Relaxed surfaces of Mn5In2Si (I4/mmm)

Miller indices refer to the conventional cell with roughly a = 4.0 Å, c = 15.5 Å. A slab's termination, or an adsorbate's site, needn't be the most stable one. Unless it was free, the lattice is the bulk crystal's, which may come from another functional.

A (114) slab with N2 added as an adsorbate (In16Mn40N2Si8, net moment 26.4 μB), relaxed in r2SCAN with the first 32 atoms held:
66
Lattice="2.9054 9.4839 0 -11.6216 0 0 0 0 21.5417" pbc="T T F"
In -5.811 8.936 5.739
In 0 8.936 5.739
In -8.716 8.969 5.751
In -2.905 8.969 5.751
Mn -10.122 2.035 5.926
Mn -7.31 2.035 5.926
Mn -4.311 2.035 5.926
Mn -1.5 2.035 5.926
Mn -5.811 4.209 6.12
Mn 0 4.209 6.12
Si -8.716 4.29 6.085
Si -2.905 4.29 6.085
Mn -7.274 6.493 6.242
Mn -4.348 6.493 6.242
Mn -1.463 6.493 6.242
Mn 1.463 6.493 6.242
Mn -10.169 3.758 8.216
Mn -7.263 3.758 8.216
Mn -4.358 3.758 8.216
Mn -1.453 3.758 8.216
In -5.811 1.234 8.335
In 0 1.234 8.335
Si -5.811 5.986 8.327
Si 0 5.986 8.327
In -8.716 1.129 8.416
In -2.905 1.129 8.416
Mn -8.716 5.849 8.433
Mn -2.905 5.849 8.433
Mn -7.263 8.096 8.529
Mn -4.358 8.096 8.529
Mn -1.453 8.096 8.529
Mn 1.453 8.096 8.529
Mn -7.252 5.475 10.501
Mn -4.362 5.453 10.504
Mn -1.435 5.464 10.487
Mn 1.442 5.487 10.493
Si -8.709 7.703 10.644
Si -2.91 7.671 10.612
Mn -7.234 0.352 10.733
Mn -4.411 0.358 10.71
In -8.728 3.04 10.74
Mn -5.792 7.573 10.707
Mn -0.018 7.584 10.705
Mn -10.177 0.344 10.769
Mn -1.434 0.34 10.817
In -0.005 2.914 10.81
In -5.81 2.952 10.757
In -2.885 3.017 10.758
Mn -7.235 7.113 12.81
Mn -4.356 7.089 12.812
Mn -1.475 7.088 12.802
Mn 1.433 7.173 12.807
Si -5.758 9.308 12.769
Si -0.146 9.306 12.76
Mn -2.908 9.228 12.937
Mn -8.617 9.232 12.993
Mn -7.252 2.016 13.088
Mn -4.359 2.011 13.077
Mn -10.088 2.053 13.135
In 0.008 4.707 13.215
Mn -1.514 1.958 13.256
In -5.807 4.646 13.284
In -2.89 4.625 13.436
In -8.716 4.682 13.399
N 0.243 1.304 14.296
N -0.744 0.63 14.637
